Relaxed structures: Ni(111) on LiNbO3(11−20) (lithium niobate structure)

The metal film is strained to fit the substrate, and the learned potential PET-MAD placed it. DFT then relaxed the substrate's upper half and the film's two nearest planes, with the rest of the film rigid.

The substrate's slab alone (16 Li, 16 Nb and 48 O atoms), relaxed in r2SCAN+rVV10:
80
Lattice="-7.495 0 0 -1.0302 -10.9092 0 0 0 27.9763" pbc="T T F"
O -5.663 -9.493 5.5
O -5.148 -4.038 5.5
O -2.151 -5.815 5.59
O -1.636 -0.36 5.59
O -7.847 -7.827 5.725
O -7.332 -2.372 5.725
Li -4.532 -10.804 6.216
Li -8.387 -10.443 6.167
Li -4.017 -5.349 6.216
Li -7.872 -4.988 6.167
Nb -6.047 -8.039 6.416
Nb -5.532 -2.584 6.416
O -4.104 -7.449 6.51
Nb -2.118 -7.36 6.498
O -3.589 -1.994 6.51
Nb -1.603 -1.905 6.498
O -6.34 -5.956 7.259
O -5.825 -0.501 7.259
O -1.911 -9.328 7.388
O -1.396 -3.874 7.388
O -6.449 -8.677 8.112
O -1.617 -6.659 8.132
O -5.934 -3.222 8.112
O -1.102 -1.205 8.132
O -4.396 -10.332 8.302
O -3.88 -4.878 8.302
Nb -6.409 -10.655 8.887
Nb -2.607 -10.237 8.903
Nb -5.894 -5.2 8.887
Nb -2.092 -4.782 8.903
Li -8.176 -8.136 9.07
Li -7.661 -2.682 9.07
Li -4.627 -8.245 9.195
Li -4.112 -2.791 9.195
O -8.117 -10.308 9.646
O -7.602 -4.854 9.646
O -2.762 -8.636 9.889
O -2.247 -3.182 9.889
O -5.348 -6.616 9.973
O -4.833 -1.161 9.973
O -5.629 -9.364 10.588
O -2.543 -5.906 10.607
O -5.114 -3.909 10.588
O -2.028 -0.452 10.607
O -7.833 -7.563 10.934
O -7.318 -2.108 10.934
Li -4.381 -5.53 11.334
Li -3.866 -0.075 11.334
Li -8.397 -10.852 11.469
Li -7.882 -5.397 11.469
Nb -2.34 -7.497 11.612
Nb -1.825 -2.042 11.612
Nb -6.125 -7.933 11.676
Nb -5.61 -2.478 11.676
O -4.129 -7.608 12.232
O -3.614 -2.153 12.232
O -1.87 -9.375 12.389
O -6.162 -5.942 12.44
O -1.355 -3.921 12.389
O -5.646 -0.487 12.44
O -1.671 -6.573 13.12
O -1.156 -1.119 13.12
O -6.595 -8.671 13.31
O -6.08 -3.216 13.31
O -4.343 -10.14 14.044
Nb -2.364 -10.064 14.03
O -3.828 -4.686 14.044
Nb -1.849 -4.609 14.03
Nb -6.292 -10.746 14.135
Nb -5.777 -5.292 14.135
Li -4.236 -8.049 14.345
Li -3.721 -2.595 14.345
Li -8.124 -7.626 14.377
Li -7.609 -2.171 14.377
O -8.113 -10.611 14.804
O -7.598 -5.156 14.804
O -2.354 -8.518 14.941
O -1.839 -3.063 14.941
O -5.357 -6.733 15.057
O -4.842 -1.279 15.057

The strained film alone (60 Ni atoms), relaxed in r2SCAN+rVV10:
60
Lattice="-7.495 0 0 -1.0302 -10.9092 0 0 0 27.9763" pbc="T T F"
Ni -7.973 -10.084 17.287
Ni -5.475 -10.084 17.287
Ni -2.976 -10.084 17.287
Ni -6.768 -7.902 17.287
Ni -4.269 -7.902 17.287
Ni -1.771 -7.902 17.287
Ni -5.562 -5.72 17.287
Ni -3.064 -5.72 17.287
Ni -0.565 -5.72 17.287
Ni -6.855 -3.538 17.287
Ni -4.357 -3.538 17.287
Ni -1.858 -3.538 17.287
Ni -5.65 -1.356 17.287
Ni -3.151 -1.356 17.287
Ni -0.653 -1.356 17.287
Ni -6.723 -9.346 19.241
Ni -4.224 -9.346 19.241
Ni -1.726 -9.346 19.241
Ni -8.016 -7.164 19.241
Ni -5.517 -7.164 19.241
Ni -3.019 -7.164 19.241
Ni -6.81 -4.983 19.241
Ni -4.312 -4.983 19.241
Ni -1.814 -4.983 19.241
Ni -5.605 -2.801 19.241
Ni -3.106 -2.801 19.241
Ni -0.608 -2.801 19.241
Ni -6.898 -0.619 19.241
Ni -4.399 -0.619 19.241
Ni -1.901 -0.619 19.241
Ni -6.678 -10.788 21.204
Ni -4.18 -10.788 21.204
Ni -1.682 -10.788 21.204
Ni -7.971 -8.607 21.204
Ni -5.473 -8.607 21.204
Ni -2.975 -8.607 21.204
Ni -6.766 -6.425 21.204
Ni -4.268 -6.425 21.204
Ni -1.769 -6.425 21.204
Ni -5.561 -4.243 21.204
Ni -3.062 -4.243 21.204
Ni -0.564 -4.243 21.204
Ni -6.854 -2.061 21.204
Ni -4.355 -2.061 21.204
Ni -1.857 -2.061 21.204
Ni -7.942 -10.061 23.205
Ni -5.444 -10.061 23.205
Ni -2.946 -10.061 23.205
Ni -6.737 -7.879 23.205
Ni -4.238 -7.879 23.205
Ni -1.74 -7.879 23.205
Ni -8.03 -5.697 23.205
Ni -5.531 -5.697 23.205
Ni -3.033 -5.697 23.205
Ni -6.824 -3.516 23.205
Ni -4.326 -3.516 23.205
Ni -1.828 -3.516 23.205
Ni -5.619 -1.334 23.205
Ni -3.121 -1.334 23.205
Ni -0.622 -1.334 23.205
